Relaxed structures: Pm-3m LaZn(110) on Fm-3m SrO(100)

2 cells of LaZn(110) on 3 of SrO(100), with [001] along [011]; the film is strained by +3.4% and −2.6% in the plane and +0.2% along its normal. The learned potential PET-MAD placed the film on the substrate, for up to three pairs of terminations. DFT then relaxed up to 6 Å on each side of the interface, with the rest of the substrate held and the rest of the film rigid, and the same atoms of each slab alone.

The interface (10 La, 21 O, 21 Sr and 10 Zn atoms), relaxed in r2SCAN+rVV10:
62
Lattice="3.6408 0 0 0 10.9224 0 0 0 43.2" pbc="T T F"
Sr 3.64 0 7.129
Sr 3.64 3.641 7.129
Sr 3.64 7.282 7.129
O 1.819 1.816 7.2
O 1.819 5.457 7.2
O 1.819 9.098 7.2
O 3.639 0.001 9.68
Sr 1.821 1.822 9.679
O 3.639 3.642 9.68
Sr 1.821 5.463 9.679
O 3.639 7.283 9.68
Sr 1.821 9.104 9.679
Sr 0 0 12.26
O 1.82 1.82 12.26
Sr 0 3.641 12.26
O 1.82 5.461 12.26
Sr 0 7.282 12.26
O 1.82 9.102 12.26
O 0 0 14.835
Sr 1.82 1.82 14.835
O 0 3.641 14.835
Sr 1.82 5.461 14.835
O 0 7.282 14.835
Sr 1.82 9.102 14.835
Sr 0 0 17.409
O 1.82 1.82 17.409
Sr 0 3.641 17.409
O 1.82 5.461 17.409
Sr 0 7.282 17.409
O 1.82 9.102 17.409
Sr 1.824 9.107 19.878
O 0.003 0.058 19.969
Sr 1.824 1.831 20.045
Sr 1.824 5.466 20.049
O 0.003 7.239 19.972
O 0.003 3.647 20.13
O 1.826 9.108 22.218
Sr 0.006 7.449 22.507
Sr 0.006 10.78 22.503
O 1.829 1.716 22.834
Sr 0.008 3.664 22.777
O 1.828 5.592 22.814
La 1.837 1.244 25.322
La 1.833 6.123 25.315
Zn 0.019 9.279 25.651
Zn 0.014 3.751 25.969
Zn 0.018 0.567 27.936
Zn 0.016 5.946 27.989
La 1.84 8.84 28.14
La 1.832 3.305 28.375
La 1.835 0.866 30.784
Zn 0.015 3.596 30.784
La 1.835 6.327 30.784
Zn 0.015 9.057 30.784
La 1.839 3.596 33.358
La 1.839 9.057 33.358
Zn 0.019 0.869 33.471
Zn 0.019 6.33 33.471
Zn 0.019 3.58 35.944
Zn 0.019 9.041 35.944
La 1.835 0.852 36
La 1.835 6.313 36

The strained slab of Pm-3m LaZn(110) alone (10 La and 10 Zn atoms), relaxed in r2SCAN+rVV10:
20
Lattice="3.6408 0 0 0 10.9224 0 0 0 24" pbc="T T F"
La 1.851 0.789 6.84
La 1.844 6.244 6.84
Zn 0.025 3.516 6.854
Zn 0.025 8.975 6.852
Zn 0.026 0.784 9.334
Zn 0.024 6.247 9.329
La 1.847 3.518 9.402
La 1.841 8.989 9.397
La 1.845 0.823 12.01
Zn 0.025 3.553 12.01
La 1.845 6.284 12.01
Zn 0.025 9.014 12.01
La 1.848 3.553 14.584
La 1.848 9.014 14.584
Zn 0.029 0.825 14.698
Zn 0.029 6.287 14.698
La 1.844 0.809 17.226
Zn 0.029 3.537 17.171
La 1.844 6.27 17.226
Zn 0.029 8.998 17.171
